Relaxed structures from a DFT study of the aqueous equilibrium [Ni(HSO4)(H2O)5]⁺ ⇌ [Ni(SO4)(H2O)5] + H⁺; ligand, in any protonation state: sulfate

They can include metastable forms and fragments. Learned potentials proposed many of the starting structures.

A dissolved species (11 H, 1 Ni, 9 O and 1 S atoms, charge +1, triplet), relaxed in B3LYP-D4 in a continuum of water:
22
pbc="F F F"
Ni 0.319 0.318 0.38
O -0.724 -1.467 0.698
S -1.205 -2.392 -0.356
O -1.893 -3.541 0.176
O -0.145 -2.687 -1.315
O -2.334 -1.584 -1.144
O 1.639 -0.651 -0.889
O 1.537 -0.154 1.998
O 1.285 2.143 0.148
O -0.953 0.763 -1.262
O -1.018 1.214 1.69
H 2.223 2.125 0.398
H -1.503 1.553 -1.119
H 2.479 -0.236 1.774
H 1.888 -0.133 -1.672
H -1.896 0.797 1.695
H -0.483 0.918 -2.1
H 1.266 2.495 -0.757
H 1.498 0.494 2.721
H -1.178 2.158 1.526
H 1.183 -1.456 -1.229
H -1.985 -0.679 -1.361

A dissolved species (11 H, 1 Ni, 9 O and 1 S atoms, charge +1, triplet), relaxed in B3LYP-D4 in a continuum of water:
22
pbc="F F F"
Ni 0.403 0.065 0.329
O -1.455 -0.89 0.397
S -2.618 -0.598 -0.475
O -2.883 0.837 -0.529
O -3.761 -1.425 -0.183
O -2.169 -1.044 -1.941
O 1.275 -1.816 0.256
O 0.434 0.065 2.408
O 2.264 0.99 0.238
O 0.326 0.039 -1.792
O -0.525 1.916 0.357
H -1.441 1.798 0.018
H -1.268 -0.669 -2.126
H 2.126 -1.89 0.718
H 0.713 -2.515 0.631
H 0.432 0.955 2.796
H 1.2 -0.387 2.8
H 2.891 0.574 -0.377
H 2.725 1.024 1.092
H 0.422 0.915 -2.205
H 1.015 -0.519 -2.192
H -0.106 2.576 -0.219

A dissolved species with 12 outer waters (35 H, 1 Ni, 21 O and 1 S atoms, charge +1, triplet), relaxed in B3LYP-D4 in a continuum of water:
58
pbc="F F F"
Ni 0.426 -0.501 -0.251
O -1.101 -2.016 -0.037
S -1.77 -2.749 -1.14
O -2.82 -3.62 -0.672
O -0.796 -3.374 -2.03
O -2.514 -1.625 -1.986
O 1.399 -1.815 -1.578
O 1.468 -1.387 1.341
O 1.957 0.865 -0.608
O -0.76 0.289 -1.809
O -0.465 0.741 1.15
H 2.588 1.012 0.148
H -1.414 0.993 -1.553
H 2.321 -1.793 1.044
H 1.844 -1.341 -2.319
H -1.346 0.445 1.509
H -0.248 0.682 -2.577
H 1.662 1.766 -0.898
H 1.671 -0.734 2.048
H -0.603 1.676 0.85
H 0.763 -2.461 -1.957
H -1.867 -0.854 -2.113
O 1.088 3.261 -1.528
H 0.349 3.43 -0.893
H 1.676 4.029 -1.476
O 1.489 0.746 3.074
H 1.222 0.689 4.003
H 0.668 0.887 2.545
O -2.835 0.018 2.183
H -3.192 0.753 2.705
H -2.668 -0.715 2.838
O 2.799 -0.034 -3.064
H 2.789 0.376 -2.168
H 3.729 -0.131 -3.316
O -0.357 -3.219 2.4
H 0.418 -2.639 2.242
H -0.847 -3.079 1.568
O 3.488 -2.651 0.073
H 4.281 -2.132 -0.126
H 2.878 -2.486 -0.679
O -0.952 3.258 0.245
H -1.749 2.979 -0.274
H -1.238 3.96 0.847
O -2.264 -1.98 3.906
H -1.895 -1.647 4.738
H -1.511 -2.438 3.449
O -4.221 0.021 -0.21
H -3.834 -0.66 -0.789
H -3.767 -0.095 0.657
O 0.61 1.558 -3.697
H 0.792 2.296 -3.076
H 1.445 1.043 -3.702
O -2.775 2.034 -1.258
H -3.402 1.363 -0.868
H -3.206 2.388 -2.05
O 3.639 1.257 1.459
H 2.979 1.195 2.186
H 3.979 2.164 1.496
